Relaxed structures: Cmcm CsCuO(100) on Pnna GeAsSe(001)

1 cell of CsCuO(100) on 1 of GeAsSe(001), with [001] along [100]; the film is strained by +3.6% and −0.3% in the plane and −1.2% along its normal. The learned potential PET-MAD placed the film on the substrate, for up to three pairs of terminations. DFT then relaxed up to 6 Å on each side of the interface, with the rest of the substrate held and the rest of the film rigid, and the same atoms of each slab alone.

The interface (16 As, 16 Cs, 16 Cu, 16 Ge, 16 O and 16 Se atoms), relaxed in r2SCAN+rVV10:
96
Lattice="5.0911 0 0 0 10.1889 0 0 0 60.48" pbc="T T F"
Se 4.739 1.583 7.885
Se 2.9 8.609 7.882
As 2.148 4.232 8.16
As 0.402 5.965 8.159
Ge 3.823 0 9.367
Ge 1.03 2.556 9.559
Ge 1.521 7.64 9.56
Ge 3.821 5.096 9.763
As 2.145 0.879 10.959
As 0.406 9.315 10.964
Se 4.718 3.491 11.238
Se 2.925 6.698 11.238
Se 2.181 3.502 13.861
Se 0.365 6.687 13.861
As 4.691 0.873 14.096
As 2.945 9.316 14.096
Ge 1.273 5.094 15.347
Ge 3.595 2.547 15.523
Ge 4.041 7.642 15.523
Ge 1.273 0 15.698
As 4.691 4.222 16.949
As 2.945 5.967 16.949
Se 2.181 1.592 17.184
Se 0.365 8.597 17.184
Se 4.726 1.592 19.783
Se 2.91 8.597 19.783
As 2.146 4.222 20.018
As 0.4 5.967 20.018
Ge 3.818 0 21.269
Ge 1.05 2.547 21.444
Ge 1.496 7.642 21.444
Ge 3.818 5.094 21.62
As 2.146 0.873 22.871
As 0.4 9.316 22.871
Se 4.726 3.502 23.106
Se 2.91 6.687 23.106
Se 2.148 3.5 25.776
Se 0.395 6.707 25.775
As 4.683 0.889 25.976
As 2.952 9.319 25.975
Ge 1.272 5.104 27.283
Ge 3.626 2.597 27.402
Ge 4.008 7.611 27.401
Ge 1.272 0.009 27.554
As 4.693 4.248 28.913
As 2.942 5.961 28.913
Se 2.208 1.581 29.063
Se 0.335 8.627 29.062
Cu 1.268 5.111 31.723
Cs 4.944 1.909 31.768
O 2.537 3.82 31.791
Cu 3.813 5.11 31.788
O 5.089 6.401 31.792
Cs 2.681 8.312 31.766
Cu 1.256 0.017 34.703
Cu 3.801 0.017 34.719
O 5.073 1.308 34.706
Cs 2.478 3.249 34.704
Cs 0.028 6.975 34.706
O 2.53 8.916 34.705
Cs 5.052 1.937 37.667
O 2.503 3.829 37.667
Cu 1.235 5.119 37.669
Cu 3.779 5.112 37.668
O 5.051 6.399 37.67
Cs 2.508 8.294 37.671
Cu 1.235 0.025 40.638
Cu 3.779 0.017 40.636
O 5.051 1.305 40.639
Cs 2.508 3.2 40.639
Cs 5.052 7.031 40.635
O 2.503 8.924 40.635
Cs 5.052 1.937 43.604
O 2.503 3.829 43.604
Cu 1.235 5.119 43.606
Cu 3.779 5.112 43.605
O 5.051 6.399 43.607
Cs 2.508 8.294 43.608
Cu 1.235 0.025 46.575
Cu 3.779 0.017 46.573
O 5.051 1.305 46.576
Cs 2.508 3.2 46.576
Cs 5.052 7.031 46.572
O 2.503 8.924 46.572
Cs 5.055 1.918 49.501
Cs 2.516 8.323 49.502
O 2.501 3.823 49.638
Cu 1.232 5.121 49.636
Cu 3.776 5.115 49.636
O 5.048 6.412 49.641
Cu 1.218 0.031 52.393
Cu 3.763 0.024 52.394
O 5.034 1.324 52.384
O 2.487 8.919 52.383
Cs 2.511 3.074 52.526
Cs 5.054 7.17 52.529

The strained slab of Cmcm CsCuO(100) alone (16 Cs, 16 Cu and 16 O atoms), relaxed in r2SCAN+rVV10:
48
Lattice="5.0911 0 0 0 10.1889 0 0 0 34.56" pbc="T T F"
Cs 5.005 2.073 6.894
Cs 2.464 8.173 6.897
O 2.455 3.824 7.033
Cu 1.183 5.123 7.03
Cu 3.728 5.123 7.03
O 5.001 6.423 7.035
Cu 1.172 0.025 9.789
Cu 3.717 0.027 9.789
O 4.991 1.317 9.785
O 2.445 8.924 9.791
Cs 2.447 3.244 9.899
Cs 4.99 6.998 9.903
Cs 5.003 1.938 12.835
O 2.454 3.831 12.835
Cu 1.186 5.12 12.838
Cu 3.73 5.113 12.836
O 5.002 6.401 12.839
Cs 2.458 8.296 12.839
Cu 1.186 0.026 15.806
Cu 3.73 0.018 15.805
O 5.002 1.306 15.807
Cs 2.458 3.201 15.807
Cs 5.003 7.032 15.804
O 2.454 8.925 15.804
Cs 5.003 1.938 18.772
O 2.454 3.831 18.772
Cu 1.186 5.12 18.775
Cu 3.73 5.113 18.773
O 5.002 6.401 18.776
Cs 2.458 8.296 18.776
Cu 1.186 0.026 21.743
Cu 3.73 0.018 21.742
O 5.002 1.306 21.744
Cs 2.458 3.201 21.744
Cs 5.003 7.032 21.741
O 2.454 8.925 21.741
Cs 5.006 1.919 24.669
Cs 2.466 8.324 24.67
O 2.452 3.824 24.807
Cu 1.182 5.122 24.805
Cu 3.727 5.116 24.805
O 4.998 6.414 24.81
Cu 1.169 0.033 27.561
Cu 3.714 0.025 27.562
O 4.985 1.325 27.553
O 2.438 8.92 27.551
Cs 2.462 3.076 27.695
Cs 5.005 7.171 27.697
